Relaxed structures: Cmcm NiB(110) on Fm-3m BaO(100)

4 cells of NiB(110) on 3 of BaO(100), with [1-10] along [011]; the film is strained by −0.8% and −1.1% in the plane and +1.2% along its normal. The learned potential PET-MAD placed the film on the substrate, for up to three pairs of terminations. DFT then relaxed up to 6 Å on each side of the interface, with the rest of the substrate held and the rest of the film rigid, and the same atoms of each slab alone.

The interface (32 B, 21 Ba, 32 Ni and 21 O atoms), relaxed in r2SCAN+rVV10:
106
Lattice="3.9007 0 0 0 11.702 0 0 0 43.2" pbc="T T F"
Ba 3.9 3.9 7.449
Ba 3.9 7.8 7.449
Ba 3.9 11.701 7.449
O 1.946 1.942 7.588
O 1.946 5.843 7.588
O 1.946 9.743 7.588
O 3.893 0.004 10.121
O 3.893 3.905 10.121
O 3.893 7.806 10.121
Ba 1.953 1.954 10.179
Ba 1.953 5.855 10.179
Ba 1.953 9.755 10.179
Ba 0 0 12.959
O 1.95 1.95 12.959
Ba 0 3.901 12.959
O 1.95 5.851 12.959
Ba 0 7.801 12.959
O 1.95 9.752 12.959
O 0 0 15.717
Ba 1.95 1.95 15.717
O 0 3.901 15.717
Ba 1.95 5.851 15.717
O 0 7.801 15.717
Ba 1.95 9.752 15.717
Ba 0 0 18.476
O 1.95 1.95 18.476
Ba 0 3.901 18.476
O 1.95 5.851 18.476
Ba 0 7.801 18.476
O 1.95 9.752 18.476
O 0.008 0.003 21.155
O 0.008 7.801 21.155
Ba 1.952 9.752 21.175
Ba 1.945 1.95 21.265
O 0.002 3.902 21.296
Ba 1.945 5.853 21.266
Ba 0.005 7.895 23.906
O 2.001 9.754 23.899
Ba 0.005 11.613 23.906
O 1.997 1.787 24.009
O 1.997 6.019 24.009
Ba 3.842 3.902 24.071
Ni 1.901 9.754 25.877
Ni 1.909 1.236 25.976
Ni 1.909 6.572 25.977
Ni 1.89 3.904 26.476
B 3.867 9.755 26.601
B 3.846 1.006 26.721
B 3.846 6.801 26.721
B 0.934 8.261 26.861
B 0.934 11.248 26.861
B 3.798 3.904 26.985
B 0.835 2.437 27.121
B 0.835 5.371 27.12
Ni 2.857 8.295 27.727
Ni 2.857 11.215 27.726
Ni 2.855 2.356 28.002
Ni 2.855 5.452 28.003
Ni 0.929 9.755 28.606
Ni 0.919 0.925 28.707
Ni 0.919 6.884 28.707
Ni 0.91 3.904 28.85
B 2.834 9.755 29.387
B 2.839 0.926 29.48
B 2.838 3.904 29.524
B 2.84 6.883 29.48
B 3.777 8.332 29.78
B 3.777 11.179 29.78
B 3.778 2.409 29.872
B 3.779 5.401 29.872
Ni 1.802 2.406 30.643
Ni 1.802 5.399 30.643
Ni 1.797 8.324 30.594
Ni 1.797 11.184 30.594
Ni 3.77 0.983 31.426
Ni 3.77 3.909 31.426
Ni 3.77 6.834 31.426
Ni 3.77 9.759 31.426
B 1.783 0.971 32.196
B 1.783 3.897 32.196
B 1.783 6.822 32.196
B 1.783 9.748 32.196
B 2.729 2.438 32.565
B 2.729 5.363 32.565
B 2.729 8.289 32.565
B 2.729 11.214 32.565
Ni 0.76 2.439 33.308
Ni 0.76 5.364 33.308
Ni 0.76 8.29 33.308
Ni 0.76 11.215 33.308
Ni 2.682 0.977 34.115
Ni 2.682 3.903 34.115
Ni 2.682 6.828 34.115
Ni 2.682 9.754 34.115
B 0.792 0.977 35.035
B 0.792 3.903 35.035
B 0.792 6.828 35.035
B 0.792 9.754 35.035
B 1.743 2.441 35.305
B 1.743 5.367 35.305
B 1.743 8.292 35.305
B 1.743 11.218 35.305
Ni 3.67 2.442 35.792
Ni 3.67 5.367 35.792
Ni 3.67 8.293 35.792
Ni 3.67 11.218 35.792

The strained slab of Cmcm NiB(110) alone (32 B and 32 Ni atoms), relaxed in r2SCAN+rVV10:
64
Lattice="3.9007 0 0 0 11.702 0 0 0 23.04" pbc="T T F"
Ni 1.88 0.976 6.733
Ni 1.88 3.902 6.733
Ni 1.88 6.827 6.733
Ni 1.88 9.753 6.733
B 3.808 0.976 7.21
B 3.808 3.902 7.21
B 3.808 6.827 7.21
B 3.808 9.753 7.21
B 0.822 2.439 7.399
B 0.822 5.364 7.399
B 0.822 8.29 7.399
B 0.822 11.215 7.399
Ni 2.881 2.439 8.376
Ni 2.881 5.364 8.376
Ni 2.881 8.29 8.376
Ni 2.881 11.215 8.376
Ni 0.906 0.976 9.226
Ni 0.906 3.901 9.226
Ni 0.906 6.827 9.226
Ni 0.906 9.752 9.226
B 2.826 0.976 9.96
B 2.826 3.901 9.96
B 2.826 6.827 9.96
B 2.826 9.752 9.96
B 3.765 2.439 10.32
B 3.765 5.364 10.32
B 3.765 8.29 10.32
B 3.765 11.215 10.32
Ni 1.783 2.437 11.123
Ni 1.783 5.363 11.123
Ni 1.783 8.288 11.123
Ni 1.783 11.214 11.123
Ni 3.75 0.98 11.919
Ni 3.75 3.905 11.919
Ni 3.75 6.831 11.919
Ni 3.75 9.756 11.919
B 1.764 0.968 12.689
B 1.764 3.894 12.689
B 1.764 6.819 12.689
B 1.764 9.745 12.689
B 2.71 2.435 13.058
B 2.71 5.36 13.058
B 2.71 8.286 13.058
B 2.71 11.211 13.058
Ni 0.74 2.436 13.801
Ni 0.74 5.361 13.801
Ni 0.74 8.287 13.801
Ni 0.74 11.212 13.801
Ni 2.662 0.974 14.608
Ni 2.662 3.9 14.608
Ni 2.662 6.825 14.608
Ni 2.662 9.751 14.608
B 0.772 0.974 15.528
B 0.772 3.9 15.528
B 0.772 6.825 15.528
B 0.772 9.751 15.528
B 1.724 2.438 15.798
B 1.724 5.364 15.798
B 1.724 8.289 15.798
B 1.724 11.215 15.798
Ni 3.65 2.439 16.285
Ni 3.65 5.364 16.285
Ni 3.65 8.29 16.285
Ni 3.65 11.215 16.285
